Relaxed structures from a DFT study of these cases:
- an As dangling bond (backed by two Ga) with added H near the interface of Al2O3 on As-terminated GaAs(001)
- an As dangling bond (backed by two Ga) near the interface of Al2O3 on As-terminated GaAs(001)

They can include metastable forms and reference structures, such as a clean host or a free molecule. Learned potentials proposed many of the starting structures, and made any amorphous part.

A periodic cell (Al56As56Ga48H5O78, net moment 1 μB), relaxed in r2SCAN:
243
Lattice="11.3358 0 0 0 11.3358 0 -0.0883 -0.3394 31.3893" pbc="T T T"
As 9.651 3.431 0.033
As 3.649 3.54 0.27
As 1.102 6.529 0.26
As 7.509 7.224 0.312
As 1.078 0.497 0.397
H 0.044 5.47 0.518
As 10.257 10.045 0.497
As 4.9 10.139 0.715
As 6.583 0.591 0.908
Ga 8.564 5.224 1.365
Ga 11.255 2.477 1.544
Ga 5.401 2.671 1.734
Ga 2.705 5.285 1.679
Ga 11.301 8.128 1.722
Ga 5.9 8.156 1.855
Ga 2.841 11.057 1.854
Ga 8.574 10.899 2.028
As 7.085 3.951 3.011
As 1.33 3.846 3.142
As 4.233 6.739 3.052
As 9.853 6.653 3.071
As 9.954 1.148 3.228
As 1.456 9.495 3.181
As 4.167 1.173 3.294
As 7.14 9.522 3.439
Ga 8.464 2.549 4.53
Ga 5.652 5.317 4.479
Ga 11.284 5.3 4.526
Ga 8.547 7.987 4.649
Ga 2.844 8.084 4.583
Ga 0.027 10.985 4.552
Ga 5.595 11.016 4.635
Ga 2.73 2.545 4.666
As 7.04 1.131 5.986
As 4.243 3.944 6.004
As 9.86 3.932 6.013
As 1.401 6.683 5.996
As 7.032 6.669 6.037
As 9.988 9.488 5.975
As 4.203 9.553 6.031
As 1.382 1.044 6.058
Ga 8.224 10.68 7.11
Ga 0.006 2.549 7.385
Ga 5.628 2.519 7.448
Ga 2.83 5.329 7.445
Ga 0.029 8.105 7.449
Ga 5.614 8.119 7.424
Ga 8.46 5.302 7.469
Ga 2.812 10.976 7.469
H 9.118 0.421 8.315
As 4.235 1.087 8.86
As 1.41 3.911 8.872
As 7.051 3.901 8.895
As 4.22 6.747 8.889
As 9.906 6.729 8.854
As 1.404 9.542 8.88
As 7.033 9.525 8.876
As 10.11 1.291 9.113
Ga 2.83 2.497 10.299
Ga -0.022 5.327 10.286
Ga 5.657 5.354 10.299
Ga 8.513 8.134 10.285
Ga 2.823 8.163 10.324
Ga 5.668 11.042 10.279
Ga 8.445 2.58 10.404
Ga 0.048 10.915 10.373
As 1.437 1.052 11.716
As 4.242 3.95 11.705
As 1.397 6.717 11.719
As 7.095 6.747 11.733
As 4.257 9.62 11.689
As 9.868 9.558 11.742
As 7.095 1.069 11.757
As 9.87 4 11.767
Ga 11.268 2.459 13.037
Ga 5.696 2.577 13.112
Ga 11.273 8.088 13.124
Ga 5.696 8.228 13.082
Ga 2.814 5.322 13.169
Ga 2.87 11.013 13.167
Ga 8.5 10.984 13.229
Ga 8.456 5.369 13.279
As 1.372 3.784 14.446
As 9.96 1.098 14.549
As 4.281 1.203 14.5
As 4.301 6.824 14.5
As 1.395 9.501 14.461
As 7.043 9.549 14.626
As 7.044 3.905 14.688
As 9.918 6.755 14.696
Ga 11.237 5.048 15.919
Ga 2.843 8.19 15.926
Ga 0.125 10.982 15.91
Ga 5.676 11.147 15.921
Ga 2.808 2.506 15.999
Ga 5.496 5.326 16.033
Ga 8.539 2.442 16.089
Ga 8.543 8.247 16.151
As 1.928 6.081 17.013
As 3.714 10.21 17.163
As 9.587 10.171 17.157
As 1.862 0.623 17.394
As 3.708 4.359 17.445
As 10.131 3.6 17.506
As 7.053 6.701 17.514
As 7.043 1.045 17.55
H 5.942 2.131 17.702
H 1.451 6.328 18.426
Al 8.7 5.216 18.6
Al 10.028 9.853 19.431
Al 4.235 10.27 19.521
O 9.737 6.117 19.7
Al 6.385 7.401 19.735
O 10.89 8.338 19.961
O 5.058 8.738 20.027
O 5.306 0.299 20.1
O 8.392 10.138 20.12
O 8.182 4.342 20.154
O 2.224 7.495 20.242
O 2.563 10.317 20.182
Al 7.26 0.132 20.315
O 2.715 1.988 20.273
Al 1.467 0.575 20.44
O 5.469 3.255 20.425
Al 1.179 9.078 20.405
O 0.055 10.661 20.419
O 5.117 6.264 20.453
O 8.246 1.608 20.572
Al 4.432 1.803 20.585
O 0.248 1.967 20.617
O 0.348 4.633 20.631
Al 3.93 7.558 20.718
Al 7.236 3.077 20.824
O 2.834 4.685 20.815
Al 1.539 5.913 20.803
O 7.74 7.747 20.798
Al 9.882 4.763 20.938
Al 9.589 7.427 20.927
Al 1.524 3.269 20.959
Al 4.585 4.705 21.14
Al 9.975 1.665 21.301
Al 7.862 9.237 21.875
O 9.684 3.275 22.078
O 7.2 10.924 22.129
O 9.733 6.064 22.181
O 9.598 8.91 22.151
O 1.053 9.057 22.18
O 1.76 0.626 22.301
O 4.384 1.714 22.353
Al 10.925 10.128 22.41
O 10.133 0.406 22.507
O 1.315 6.37 22.519
O 3.751 7.724 22.451
O 7.001 2.917 22.599
O 1.469 3.445 22.903
O 4.844 4.55 22.854
O 4.149 10.259 22.921
Al 3.397 0.399 23.035
Al 2.058 7.914 23.037
O 6.666 8.526 23.164
Al 4.925 8.82 23.273
Al 8.56 3.068 23.432
Al 5.439 2.614 23.452
Al 1.331 1.801 23.601
Al 1.301 5.063 23.72
Al 7.504 0.229 23.764
Al 9.531 5.945 23.909
O 8.625 1.552 24.244
O 11.194 10.334 24.208
O 5.998 0.948 24.358
O 8.484 4.522 24.37
O 2.735 1.132 24.511
O 8.746 7.405 24.456
Al 10.034 0.411 24.566
O -0.053 1.801 24.635
Al 4.593 5.073 24.591
O 2.752 5.62 24.595
O 8.645 10.414 24.566
O 11.092 5.378 24.659
O 2.048 8.496 24.686
Al 6.726 7.674 24.819
O 4.929 3.333 24.945
O 4.912 8.252 24.941
O 6.277 5.943 25.018
Al 9.107 8.892 25.357
Al 0.765 9.525 25.428
Al 7.494 4.907 25.84
Al 3.473 9.013 25.823
Al 5.598 0.378 25.994
O 4.238 10.606 25.951
Al 2.842 0.561 26.209
O 7.548 8.522 26.257
O 10.714 8.753 26.312
Al -0.044 1.982 26.43
Al 2.728 6.04 26.394
O 1.901 10.36 26.413
O 10.283 0.499 26.518
O 4.152 5.055 26.488
Al 10.814 5.134 26.5
O 8.98 5.641 26.609
Al 4.723 3.398 26.723
O 4.459 1.534 26.829
O 1.696 1.904 26.802
O 6.984 0.069 26.909
O 6.555 3.832 26.945
O 10.587 3.478 26.966
O 1.133 5.616 26.968
O 3.158 7.691 26.976
Al 7.676 8.386 27.981
Al 11.09 8.687 28.146
Al 10.307 0.292 28.299
O 3.734 3.161 28.417
Al 8.825 5.668 28.392
O 7.394 6.722 28.484
Al 6.933 0.148 28.626
Al 1.738 2.377 28.55
O 9.363 8.598 28.614
Al 4.442 1.406 28.734
O 11.188 1.767 28.692
Al 6.815 3.574 28.719
O 10.543 5.526 28.655
O 1.031 7.627 28.697
O 0.192 10.341 28.694
Al 2.956 7.717 28.774
O 8.482 4.028 28.873
Al 1.038 5.745 28.917
O 5.14 -0.222 28.985
O 2.67 0.886 28.99
O 6.234 1.939 28.975
O 8.761 -0.02 29.109
Al 10.529 3.532 29.053
O 1.049 3.895 29.14
O 2.901 5.899 29.069
O 7.026 9.505 29.201
O 4.832 7.77 29.288
O 5.65 4.842 29.363
O 2.967 9.438 29.373
Al 3.898 4.495 29.628
Al 1.776 10.761 29.56
Al 6.083 6.544 29.74
Al 4.81 9.538 29.707
Al 8.71 9.687 29.99
H 6.886 0.44 30.849

A periodic cell (Al56As56Ga48H5O78, net moment 1 μB), relaxed in r2SCAN:
243
Lattice="11.3358 0 0 0 11.3358 0 -0.0883 -0.3394 31.3893" pbc="T T T"
As 9.64 3.436 0.033
As 3.647 3.535 0.267
As 1.1 6.534 0.261
As 7.518 7.233 0.302
As 1.084 0.499 0.402
H 0.044 5.473 0.519
As 10.264 10.048 0.498
As 4.902 10.14 0.714
As 6.587 0.591 0.907
Ga 8.58 5.243 1.368
Ga 11.233 2.466 1.541
Ga 5.396 2.666 1.732
Ga 2.706 5.285 1.67
Ga 11.305 8.13 1.731
Ga 5.907 8.155 1.845
Ga 2.848 11.058 1.863
Ga 8.582 10.908 2.027
As 7.089 3.955 2.992
As 4.236 6.742 3.045
As 1.308 3.851 3.115
As 9.852 6.677 3.096
As 9.952 1.148 3.248
As 1.459 9.498 3.186
As 4.182 1.167 3.307
As 7.153 9.514 3.424
Ga 8.451 2.572 4.528
Ga 5.677 5.329 4.454
Ga 11.286 5.303 4.528
Ga 2.681 2.529 4.623
Ga 2.852 8.085 4.582
Ga 0.018 10.964 4.577
Ga 5.63 10.992 4.636
Ga 8.566 8.037 4.688
As 4.182 3.975 5.94
As 7.116 1.072 5.986
As 9.877 3.92 6.014
As 1.409 6.685 5.995
As 7.032 6.687 6.033
As 9.957 9.548 6.036
As 4.215 9.551 6.03
As 1.371 1.047 6.061
Ga 5.342 2.223 7.112
Ga 11.282 2.479 7.436
Ga 8.538 5.377 7.42
Ga 0.04 8.138 7.423
Ga 5.65 8.156 7.437
Ga 8.512 10.965 7.444
Ga 2.806 5.325 7.47
Ga 2.782 10.945 7.456
H 6.285 3.306 8.268
As 4.202 1.043 8.882
As 9.9 1.061 8.883
As 1.378 3.892 8.86
As 4.233 6.759 8.877
As 9.935 6.771 8.866
As 1.398 9.537 8.892
As 7.081 9.563 8.858
As 7.275 4.123 9.116
Ga 2.806 2.513 10.291
Ga -0.02 5.323 10.284
Ga 2.823 8.16 10.323
Ga 8.508 8.168 10.292
Ga -0.02 10.957 10.293
Ga 5.7 11.005 10.281
Ga 8.548 2.44 10.387
Ga 5.631 5.446 10.39
As 1.409 1.043 11.675
As 4.241 3.945 11.705
As 9.883 3.965 11.747
As 1.398 6.714 11.718
As 4.252 9.621 11.689
As 9.885 9.57 11.74
As 7.088 1.065 11.763
As 7.114 6.794 11.779
Ga 11.287 2.454 13.034
Ga 5.7 2.578 13.116
Ga 11.275 8.093 13.12
Ga 5.692 8.259 13.111
Ga 2.848 11.018 13.143
Ga 2.812 5.322 13.171
Ga 8.505 10.98 13.227
Ga 8.466 5.346 13.269
As 1.378 3.781 14.45
As 9.964 1.1 14.545
As 4.269 1.201 14.486
As 4.301 6.827 14.503
As 1.394 9.504 14.46
As 7.047 9.565 14.644
As 7.046 3.904 14.69
As 9.922 6.746 14.684
Ga 11.241 5.047 15.918
Ga 2.843 8.193 15.927
Ga 0.124 10.984 15.909
Ga 5.669 11.16 15.922
Ga 2.813 2.506 16.001
Ga 5.5 5.329 16.033
Ga 8.544 2.441 16.087
Ga 8.547 8.239 16.147
As 1.932 6.079 17.013
As 3.714 10.214 17.164
As 9.59 10.164 17.156
As 1.862 0.625 17.394
As 3.714 4.358 17.445
As 7.043 1.053 17.549
As 10.135 3.599 17.504
As 7.056 6.699 17.514
H 5.952 2.147 17.706
H 1.45 6.318 18.427
Al 8.702 5.212 18.6
Al 10.03 9.85 19.43
Al 4.236 10.268 19.521
O 9.738 6.114 19.699
Al 6.387 7.399 19.735
O 10.891 8.335 19.962
O 5.059 8.736 20.026
O 5.309 0.297 20.1
O 8.393 10.137 20.119
O 8.183 4.339 20.154
O 2.225 7.493 20.24
O 2.565 10.315 20.182
Al 7.26 0.13 20.317
O 2.716 1.986 20.273
Al 1.469 0.573 20.439
O 5.471 3.253 20.425
Al 1.18 9.076 20.405
O 0.057 10.658 20.418
O 5.118 6.262 20.452
O 8.246 1.606 20.572
Al 4.433 1.801 20.585
O 0.249 1.965 20.616
O 0.349 4.631 20.631
Al 3.931 7.557 20.717
Al 7.237 3.075 20.824
O 2.835 4.683 20.814
Al 1.541 5.912 20.8
O 7.741 7.746 20.797
Al 9.883 4.761 20.938
Al 9.591 7.424 20.927
Al 1.525 3.267 20.958
Al 4.586 4.703 21.14
Al 9.976 1.663 21.3
Al 7.863 9.234 21.876
O 9.686 3.273 22.077
O 7.201 10.921 22.129
O 9.734 6.061 22.181
O 9.6 8.908 22.15
O 1.055 9.056 22.179
O 1.761 0.623 22.3
O 4.385 1.712 22.353
O 3.752 7.722 22.45
Al 10.926 10.126 22.41
O 10.135 0.404 22.506
O 1.316 6.368 22.518
O 7.002 2.915 22.599
O 1.47 3.443 22.902
O 4.846 4.549 22.853
O 4.151 10.257 22.919
Al 3.398 0.397 23.035
Al 2.059 7.912 23.037
O 6.667 8.524 23.164
Al 4.926 8.819 23.273
Al 8.562 3.066 23.432
Al 5.44 2.612 23.452
Al 1.331 1.799 23.599
Al 1.302 5.061 23.718
Al 7.505 0.227 23.764
Al 9.533 5.943 23.909
O 8.627 1.55 24.243
O 11.196 10.331 24.208
O 5.999 0.947 24.358
O 8.485 4.52 24.369
O 2.736 1.13 24.51
O 8.748 7.403 24.455
Al 10.035 0.409 24.566
O -0.052 1.798 24.634
Al 4.594 5.072 24.59
O 2.754 5.618 24.593
O 8.646 10.412 24.566
O 11.093 5.377 24.657
O 2.049 8.494 24.686
Al 6.727 7.672 24.819
O 4.929 3.331 24.945
O 4.913 8.25 24.941
O 6.279 5.941 25.017
Al 9.108 8.89 25.357
Al 0.766 9.523 25.428
Al 7.496 4.905 25.839
Al 3.474 9.012 25.823
Al 5.599 0.376 25.994
O 4.24 10.604 25.95
Al 2.843 0.559 26.208
O 7.549 8.521 26.256
O 10.715 8.752 26.313
Al -0.044 1.981 26.428
Al 2.729 6.039 26.392
O 1.903 10.357 26.413
O 10.284 0.498 26.518
O 4.153 5.054 26.487
Al 10.815 5.132 26.498
O 8.983 5.64 26.606
Al 4.724 3.397 26.723
O 4.459 1.532 26.829
O 1.696 1.901 26.803
O 6.985 0.068 26.909
O 6.556 3.83 26.944
O 10.588 3.476 26.965
O 1.134 5.615 26.967
O 3.159 7.689 26.976
Al 7.678 8.386 27.98
Al 11.091 8.687 28.146
Al 10.307 0.291 28.3
O 3.737 3.16 28.415
Al 8.826 5.668 28.389
O 7.394 6.721 28.479
Al 6.933 0.147 28.626
Al 1.735 2.374 28.552
O 9.364 8.598 28.616
Al 4.442 1.405 28.734
O 11.186 1.767 28.694
Al 6.817 3.572 28.718
O 10.544 5.525 28.655
O 1.033 7.626 28.696
O 0.193 10.34 28.695
Al 2.957 7.715 28.774
O 8.484 4.027 28.869
Al 1.039 5.743 28.915
O 5.14 -0.223 28.984
O 2.67 0.886 28.992
O 6.235 1.937 28.974
O 8.761 -0.022 29.111
Al 10.528 3.532 29.053
O 1.049 3.894 29.14
O 2.902 5.897 29.07
O 7.026 9.504 29.2
O 4.833 7.768 29.287
O 5.652 4.841 29.363
O 2.968 9.436 29.373
Al 3.9 4.493 29.627
Al 1.777 10.759 29.563
Al 6.086 6.543 29.737
Al 4.813 9.536 29.706
Al 8.71 9.685 29.993
H 6.883 0.447 30.846

A periodic cell (Al56As56Ga48H5O78, net moment 1 μB), relaxed in r2SCAN:
243
Lattice="11.3358 0 0 0 11.3358 0 -0.0883 -0.3394 31.3893" pbc="T T T"
As 9.662 3.453 0.04
As 3.662 3.546 0.265
As 1.12 6.549 0.261
As 7.525 7.247 0.305
As 1.1 0.516 0.404
H 0.065 5.488 0.525
As 10.281 10.066 0.493
As 4.917 10.159 0.715
As 6.603 0.61 0.9
Ga 8.591 5.256 1.367
Ga 11.263 2.488 1.548
Ga 5.407 2.676 1.735
Ga 2.733 5.304 1.665
Ga 11.324 8.151 1.726
Ga 5.926 8.182 1.855
Ga 2.865 11.078 1.868
Ga 8.604 10.935 2.019
As 7.101 3.967 2.992
As 4.256 6.762 3.046
As 1.363 3.858 3.12
As 9.87 6.693 3.086
As 9.974 1.169 3.247
As 1.476 9.515 3.187
As 4.199 1.182 3.316
As 7.164 9.563 3.425
Ga 8.44 2.559 4.527
Ga -0.001 5.325 4.491
Ga 5.665 5.317 4.452
Ga 2.872 8.106 4.583
Ga 0.04 10.985 4.577
Ga 2.737 2.552 4.663
Ga 8.588 8.084 4.656
Ga 5.65 11.04 4.671
As 7.107 1.12 6.028
As 9.933 3.907 5.965
As 4.243 3.97 5.991
As 1.425 6.702 5.989
As 7.019 6.738 5.995
As 4.231 9.57 6.036
As 9.975 9.568 6.034
As 1.391 1.064 6.068
Ga 8.772 5.615 7.164
Ga 5.588 2.469 7.368
Ga 2.829 5.336 7.449
Ga 0.08 8.177 7.416
Ga 8.52 10.993 7.425
Ga 11.307 2.486 7.46
Ga 5.656 8.184 7.462
Ga 2.819 10.983 7.466
H 7.858 4.569 8.37
As 4.237 1.079 8.872
As 9.898 1.068 8.888
As 1.407 3.897 8.861
As 4.232 6.765 8.878
As 9.971 6.807 8.881
As 1.423 9.564 8.895
As 7.087 9.594 8.859
As 6.835 3.686 9.111
Ga 2.808 2.482 10.299
Ga -0.018 5.291 10.28
Ga 2.815 8.153 10.327
Ga 8.477 8.171 10.288
Ga -0.03 10.95 10.294
Ga 5.67 11.009 10.29
Ga 8.493 2.39 10.399
Ga 5.577 5.388 10.379
As 1.393 1.03 11.682
As 4.197 3.928 11.742
As 9.841 3.946 11.714
As 1.382 6.7 11.716
As 7.096 6.742 11.737
As 4.241 9.605 11.695
As 9.872 9.555 11.739
As 7.071 1.018 11.805
Ga 11.252 2.442 13.019
Ga 5.683 2.56 13.13
Ga 11.26 8.077 13.119
Ga 5.683 8.218 13.089
Ga 2.833 11.001 13.146
Ga 2.777 5.31 13.192
Ga 8.448 5.325 13.256
Ga 8.493 10.944 13.252
As 9.949 1.085 14.548
As 4.25 1.183 14.494
As 1.339 3.763 14.452
As 4.285 6.811 14.503
As 1.379 9.488 14.461
As 7.027 9.523 14.644
As 7.032 3.89 14.692
As 9.901 6.726 14.677
Ga 11.214 5.033 15.923
Ga 2.829 8.18 15.927
Ga 0.112 10.969 15.91
Ga 5.654 11.132 15.919
Ga 2.787 2.49 15.999
Ga 5.482 5.313 16.035
Ga 8.529 2.425 16.09
Ga 8.532 8.214 16.149
As 1.91 6.068 17.009
As 9.577 10.142 17.152
As 3.698 10.199 17.168
As 1.845 0.61 17.4
As 3.69 4.344 17.441
As 7.029 1.03 17.545
As 10.115 3.585 17.513
As 7.041 6.683 17.517
H 5.934 2.122 17.701
H 1.438 6.316 18.424
Al 8.691 5.207 18.604
Al 10.027 9.847 19.429
Al 4.233 10.266 19.523
O 9.733 6.113 19.697
Al 6.383 7.397 19.736
O 10.89 8.333 19.961
O 5.057 8.735 20.028
O 5.304 0.296 20.101
O 8.393 10.137 20.12
O 8.176 4.342 20.162
O 2.223 7.492 20.239
O 2.563 10.314 20.186
Al 7.258 0.129 20.314
O 2.713 1.986 20.272
Al 1.465 0.572 20.438
O 5.468 3.252 20.425
Al 1.178 9.076 20.405
O 0.054 10.657 20.416
O 5.114 6.261 20.453
O 8.243 1.607 20.569
Al 4.43 1.8 20.585
O 0.246 1.965 20.616
O 0.347 4.632 20.63
Al 3.928 7.556 20.718
Al 7.233 3.074 20.827
O 2.833 4.682 20.814
Al 1.539 5.911 20.8
O 7.739 7.746 20.796
Al 9.881 4.761 20.938
Al 9.588 7.423 20.925
Al 1.523 3.267 20.958
Al 4.584 4.702 21.141
Al 9.973 1.663 21.299
Al 7.862 9.236 21.875
O 9.684 3.273 22.077
O 9.598 8.908 22.15
O 7.199 10.922 22.128
O 9.735 6.062 22.18
O 1.052 9.055 22.18
O 1.759 0.624 22.301
O 4.383 1.713 22.353
Al 10.923 10.126 22.41
O 10.132 0.404 22.505
O 1.317 6.369 22.518
O 3.75 7.724 22.451
O 7.001 2.915 22.601
O 1.469 3.444 22.902
O 4.845 4.55 22.853
O 4.149 10.258 22.922
Al 3.396 0.398 23.035
Al 2.058 7.914 23.038
O 6.667 8.525 23.163
Al 4.926 8.82 23.273
Al 8.561 3.068 23.433
Al 5.439 2.612 23.454
Al 1.331 1.801 23.6
Al 1.304 5.062 23.719
Al 7.505 0.228 23.763
Al 9.534 5.946 23.908
O 8.627 1.552 24.244
O 11.195 10.333 24.209
O 6 0.948 24.358
O 8.488 4.523 24.37
O 2.736 1.133 24.51
O 8.751 7.406 24.456
Al 10.035 0.411 24.567
O -0.052 1.801 24.635
Al 4.596 5.075 24.59
O 2.755 5.621 24.594
O 8.646 10.415 24.567
O 11.095 5.379 24.656
O 2.049 8.497 24.687
Al 6.728 7.676 24.819
O 4.931 3.335 24.945
O 4.914 8.254 24.942
O 6.281 5.945 25.017
Al 9.111 8.893 25.358
Al 0.767 9.527 25.428
Al 7.499 4.911 25.839
Al 3.475 9.017 25.823
Al 5.601 0.38 25.995
O 4.241 10.609 25.953
Al 2.845 0.563 26.209
O 7.552 8.524 26.258
O 10.717 8.756 26.315
Al -0.042 1.985 26.429
Al 2.732 6.044 26.393
O 1.904 10.361 26.412
O 10.286 0.502 26.521
O 4.156 5.06 26.487
Al 10.819 5.137 26.496
O 8.987 5.643 26.608
Al 4.727 3.402 26.722
O 4.462 1.537 26.828
O 1.698 1.906 26.802
O 6.989 0.073 26.909
O 6.559 3.837 26.944
O 10.593 3.482 26.967
O 1.135 5.623 26.967
O 3.163 7.695 26.977
Al 7.683 8.392 27.982
Al 11.095 8.694 28.148
Al 10.311 0.297 28.303
O 3.742 3.167 28.413
Al 8.831 5.673 28.391
O 7.401 6.727 28.483
Al 6.938 0.154 28.626
Al 1.738 2.38 28.55
O 9.368 8.606 28.618
Al 4.447 1.412 28.733
O 11.191 1.773 28.696
Al 6.821 3.58 28.717
O 10.548 5.532 28.66
O 1.037 7.633 28.696
O 0.199 10.347 28.697
Al 2.962 7.723 28.775
O 8.488 4.033 28.873
Al 1.043 5.751 28.914
O 5.145 -0.216 28.984
O 2.675 0.893 28.99
O 6.24 1.945 28.972
O 8.764 -0.016 29.113
Al 10.534 3.539 29.056
O 1.055 3.901 29.139
O 2.907 5.903 29.066
O 7.028 9.51 29.201
O 4.838 7.774 29.292
O 5.659 4.85 29.363
O 2.974 9.443 29.376
Al 3.906 4.501 29.623
Al 1.784 10.767 29.563
Al 6.092 6.551 29.74
Al 4.821 9.544 29.707
Al 8.713 9.691 29.997
H 6.886 0.474 30.839

A periodic cell (Al56As56Ga48H5O78, charge -1), relaxed in r2SCAN:
243
Lattice="11.3358 0 0 0 11.3358 0 -0.0883 -0.3394 31.3893" pbc="T T T"
As 9.633 3.475 0.042
As 3.643 3.527 0.258
As 1.116 6.526 0.258
As 7.546 7.318 0.303
As 0.879 0.408 0.377
H 0.049 5.472 0.501
As 10.332 10.026 0.548
As 4.86 10.158 0.732
As 6.571 0.592 0.912
Ga 8.584 5.288 1.405
Ga 11.166 2.531 1.632
Ga 2.704 5.272 1.688
Ga 5.385 2.68 1.759
Ga 0.041 8.069 1.81
Ga 5.899 8.185 1.878
Ga 2.762 11.022 1.891
Ga 8.582 10.943 2.081
As 7.08 3.977 2.997
As 4.233 6.744 3.037
As 9.845 6.686 3.124
As 1.326 3.853 3.157
As 1.447 9.481 3.244
As 4.13 1.169 3.287
As 9.942 1.169 3.291
As 7.149 9.543 3.452
Ga 5.653 5.338 4.488
Ga 8.424 2.585 4.586
Ga 11.276 5.298 4.568
Ga 2.871 8.072 4.629
Ga 0.014 10.978 4.63
Ga 2.71 2.534 4.703
Ga 8.541 8.042 4.732
Ga 5.614 11.043 4.678
As 7.064 1.127 6.037
As 9.861 3.938 6.032
As 4.246 3.951 5.983
As 1.402 6.684 6.016
As 7.014 6.675 6.044
As 4.217 9.564 6.045
As 9.941 9.56 6.043
As 1.36 1.052 6.09
Ga 0.03 8.162 7.445
Ga 8.493 10.995 7.448
Ga 5.631 2.534 7.451
Ga 11.268 2.513 7.5
Ga 2.86 5.327 7.459
Ga 8.469 5.315 7.505
Ga 5.646 8.153 7.458
Ga 2.802 10.978 7.488
As 1.495 3.852 8.833
As 9.85 6.845 8.822
As 4.25 1.074 8.866
As 9.879 1.054 8.904
As 7.037 3.902 8.906
H 9.984 3.97 8.915
As 4.221 6.771 8.898
As 1.417 9.535 8.905
As 7.057 9.585 8.866
Ga 10.908 4.934 9.899
Ga 2.85 2.471 10.311
Ga 8.454 2.479 10.334
Ga 5.634 5.34 10.299
Ga 8.472 8.188 10.308
Ga 11.293 10.934 10.289
Ga 5.644 10.993 10.294
Ga 2.741 8.077 10.385
As 1.242 6.547 11.585
As 1.388 1.029 11.675
As 4.229 3.942 11.726
As 7.081 6.731 11.735
As 4.21 9.576 11.686
As 7.059 1.038 11.756
As 9.787 3.904 11.81
As 9.879 9.55 11.759
Ga 11.253 2.43 13.04
Ga 5.68 2.549 13.113
Ga 2.734 5.347 13.106
Ga -0.032 8.009 13.055
Ga 5.663 8.201 13.08
Ga 2.821 10.985 13.139
Ga 8.48 10.966 13.216
Ga 8.426 5.33 13.284
As 1.361 3.765 14.442
As 1.362 9.463 14.449
As 4.245 1.175 14.494
As 4.262 6.788 14.493
As 9.942 1.07 14.559
As 7.023 9.524 14.62
As 7.013 3.872 14.711
As 9.91 6.729 14.674
Ga 11.214 5.019 15.906
Ga 2.815 8.16 15.91
Ga 0.101 10.945 15.9
Ga 5.645 11.112 15.909
Ga 2.785 2.486 15.996
Ga 5.454 5.293 16.025
Ga 8.53 2.419 16.095
Ga 8.531 8.21 16.118
As 1.902 6.047 17.03
As 9.57 10.128 17.151
As 3.686 10.179 17.16
As 1.836 0.593 17.403
As 10.114 3.583 17.52
As 3.682 4.328 17.458
As 7.033 6.681 17.503
As 7.033 0.997 17.559
H 5.935 2.079 17.752
H 1.408 6.265 18.452
Al 8.69 5.215 18.587
Al 10.045 9.834 19.409
Al 4.243 10.26 19.497
O 9.734 6.118 19.688
Al 6.404 7.394 19.72
O 10.912 8.326 19.97
O 5.078 8.737 20.028
O 5.301 0.289 20.095
O 8.42 10.136 20.128
Al 7.273 0.134 20.249
O 8.178 4.351 20.162
O 2.247 7.504 20.237
O 2.581 10.314 20.188
O 2.725 1.996 20.263
Al 1.479 0.575 20.387
O 5.477 3.248 20.421
Al 1.201 9.078 20.397
O 0.063 10.654 20.416
O 5.134 6.259 20.456
O 8.258 1.609 20.559
Al 4.44 1.795 20.568
O 0.258 1.967 20.602
O 0.354 4.635 20.621
Al 3.952 7.556 20.708
Al 7.242 3.071 20.811
O 2.842 4.689 20.807
Al 1.547 5.919 20.765
O 7.751 7.75 20.795
Al 1.533 3.272 20.933
Al 9.886 4.762 20.916
Al 9.597 7.424 20.919
Al 4.592 4.7 21.127
Al 9.984 1.665 21.278
Al 7.88 9.252 21.849
O 9.698 3.273 22.066
O 7.203 10.931 22.107
O 9.744 6.058 22.171
O 9.612 8.909 22.154
O 1.072 9.061 22.174
O 1.768 0.623 22.276
O 4.397 1.701 22.342
O 3.774 7.718 22.445
Al 10.941 10.132 22.379
O 10.145 0.412 22.496
O 1.33 6.372 22.496
O 7.009 2.911 22.591
O 4.849 4.535 22.846
O 1.482 3.446 22.883
Al 3.399 0.392 23.012
Al 2.078 7.913 23.015
O 4.141 10.245 22.967
O 6.689 8.533 23.165
Al 4.947 8.813 23.265
Al 5.447 2.608 23.441
Al 8.571 3.067 23.413
Al 1.344 1.801 23.564
Al 7.514 0.231 23.738
Al 1.313 5.064 23.69
Al 9.542 5.94 23.895
O 8.637 1.555 24.231
O 11.21 10.34 24.187
O 6.016 0.943 24.363
O 8.497 4.515 24.365
Al 10.048 0.417 24.529
O 2.742 1.134 24.492
O 8.756 7.396 24.455
O -0.033 1.808 24.608
Al 4.605 5.064 24.58
O 11.106 5.376 24.644
O 2.762 5.611 24.58
O 8.658 10.422 24.555
O 2.063 8.482 24.673
Al 6.747 7.671 24.813
O 4.95 3.325 24.943
O 4.934 8.241 24.937
O 6.292 5.938 25.014
Al 9.121 8.896 25.332
Al 0.784 9.524 25.395
Al 7.506 4.899 25.834
Al 3.493 9.007 25.803
Al 5.62 0.371 25.998
O 4.259 10.599 25.954
Al 2.862 0.553 26.182
O 7.575 8.529 26.258
O 10.732 8.753 26.286
Al -0.016 1.991 26.39
Al 2.736 6.039 26.372
O 1.917 10.354 26.39
O 10.305 0.519 26.5
O 4.156 5.049 26.478
Al 10.829 5.128 26.48
O 8.997 5.631 26.604
Al 4.733 3.393 26.721
O 4.466 1.523 26.833
O 1.713 1.881 26.812
O 6.998 0.068 26.931
O 10.617 3.474 26.955
O 6.56 3.837 26.954
O 1.143 5.619 26.959
O 3.174 7.687 26.962
Al 7.712 8.409 27.984
Al 11.119 8.689 28.106
Al 10.333 0.318 28.273
O 3.762 3.162 28.413
Al 8.839 5.667 28.385
O 7.421 6.742 28.479
Al 6.948 0.142 28.649
Al 1.731 2.368 28.56
O 9.407 8.606 28.613
Al 4.449 1.406 28.746
O 11.208 1.778 28.715
Al 6.819 3.579 28.73
O 10.556 5.524 28.66
O 1.048 7.628 28.677
O 0.201 10.346 28.656
Al 2.969 7.715 28.756
O 8.488 4.031 28.869
Al 1.052 5.748 28.909
O 5.144 -0.232 28.989
O 6.242 1.939 28.985
O 8.808 0.013 29.112
O 2.665 0.894 29.056
Al 10.547 3.543 29.076
O 1.069 3.902 29.138
O 2.919 5.904 29.068
O 7.107 9.539 29.218
O 4.848 7.796 29.282
O 5.669 4.867 29.386
O 2.95 9.436 29.366
Al 3.911 4.495 29.631
Al 1.755 10.75 29.558
Al 6.112 6.577 29.739
Al 4.766 9.553 29.735
Al 8.799 9.726 29.964
H 6.86 0.415 30.842
